Relaxed crystal structures

Ti3Pd5 (P4/mmm), relaxed in PBEsol:
{"group": "P4/mmm", "cell": {"a": 3.259, "c": 11.327}, "sites": [["Ti", "1a", 0, 0, 0], ["Ti", "2h", 0.5, 0.5, 0.363], ["Pd", "1b", 0, 0, 0.5], ["Pd", "2g", 0, 0, 0.2575], ["Pd", "2h", 0.5, 0.5, 0.1201]]}

TiGa (P4/mmm), relaxed in LDA:
{"group": "P4/mmm", "cell": {"a": 2.745, "c": 3.874}, "sites": [["Ti", "1a", 0, 0, 0], ["Ga", "1d", 0.5, 0.5, 0.5]]}

Ba2Nd2Cu2Ti2O11 (P4/mmm), relaxed in r2SCAN:
{"group": "P4/mmm", "cell": {"a": 3.907, "c": 15.822}, "sites": [["Ba", "2g", 0, 0, 0.2665], ["Nd", "1a", 0, 0, 0], ["Nd", "1b", 0, 0, 0.5], ["Cu", "2h", 0.5, 0.5, 0.3929], ["Ti", "2h", 0.5, 0.5, 0.1265], ["O", "1c", 0.5, 0.5, 0], ["O", "2h", 0.5, 0.5, 0.243], ["O", "4i", 0, 0.5, 0.1134], ["O", "4i", 0, 0.5, 0.4032]]}
